Relaxed surfaces of Mo3Si4 (I4/mmm)

Miller indices refer to the conventional cell with roughly a = 3.2 Å, c = 19.1 Å. A slab's termination, or an adsorbate's site, needn't be the most stable one. Unless it was free, the lattice is the bulk crystal's, which may come from another functional.

A (110) slab (12 Mo and 16 Si atoms), relaxed in RPBE:
28
Lattice="4.5416 0 0 -2.2708 9.5542 0 0 0 21.3925" pbc="T T F"
Si 0 2.748 7.198
Si 2.271 6.806 7.198
Mo 0 0 7.338
Si 2.27 1.349 7.293
Si 0 8.205 7.293
Mo 2.271 4.044 7.438
Mo 0 5.51 7.438
Si 0 1.307 9.504
Si 2.271 2.647 9.549
Si 0 6.907 9.549
Si 2.271 8.247 9.504
Mo 2.271 0 9.569
Mo 0 3.939 9.593
Mo 2.271 5.615 9.593
Mo 0 0 11.823
Si 0 2.647 11.844
Mo 2.271 3.939 11.799
Mo 0 5.615 11.799
Si 2.271 6.907 11.844
Si 2.271 1.307 11.888
Si 0 8.247 11.888
Mo 0 4.044 13.954
Mo 2.271 5.51 13.954
Mo 2.271 0 14.054
Si 0 1.349 14.099
Si 2.271 8.205 14.099
Si 2.271 2.748 14.195
Si 0 6.806 14.195

A (110) slab with CO added as an adsorbate (1 C, 24 Mo, 1 O and 32 Si atoms), relaxed in RPBE with the first 28 atoms held:
58
Lattice="9.0833 0 0 -2.2708 9.5542 0 0 0 21.3925" pbc="T T F"
Si 0 2.748 5.948
Si 4.542 2.748 5.948
Si 2.271 6.806 5.948
Si 6.813 6.806 5.948
Si 2.27 1.349 6.043
Si 6.812 1.349 6.043
Si 0 8.205 6.043
Si 4.542 8.205 6.043
Mo 0 0 6.088
Mo 4.542 0 6.088
Mo 2.271 4.044 6.188
Mo 6.812 4.044 6.188
Mo 0 5.51 6.188
Mo 4.542 5.51 6.188
Mo 2.271 0 8.319
Mo 6.812 0 8.319
Si 0 1.307 8.254
Si 4.542 1.307 8.254
Si 2.271 2.647 8.299
Si 6.812 2.647 8.299
Mo 0 3.939 8.343
Mo 4.542 3.939 8.343
Mo 2.271 5.615 8.343
Mo 6.813 5.615 8.343
Si 0 6.907 8.299
Si 4.542 6.907 8.299
Si 2.271 8.247 8.254
Si 6.812 8.247 8.254
Mo 2.272 3.943 10.548
Mo 6.811 3.946 10.547
Mo -0.001 5.611 10.548
Mo 4.543 5.608 10.547
Mo 9.069 0.001 10.591
Si 2.27 1.309 10.631
Si 6.813 1.322 10.614
Si 0.001 2.65 10.604
Si 4.541 2.647 10.6
Si 2.27 6.904 10.603
Si 6.813 6.908 10.6
Si 0 8.245 10.631
Si 4.542 8.233 10.614
Mo 2.285 9.553 10.591
Mo -0.004 4.058 12.711
Mo 4.545 4.054 12.712
Mo 2.274 5.496 12.711
Mo 6.809 5.5 12.712
Mo 2.272 0 12.789
Mo 6.812 0 12.868
Si 0.017 1.343 12.866
Si 4.523 1.343 12.865
Si 6.815 2.762 12.943
Si 4.54 6.792 12.943
Si 2.253 8.21 12.867
Si 6.829 8.212 12.864
Si 2.268 2.749 12.959
Si 0.001 6.805 12.959
C 6.797 0 14.907
O 6.788 0 16.07
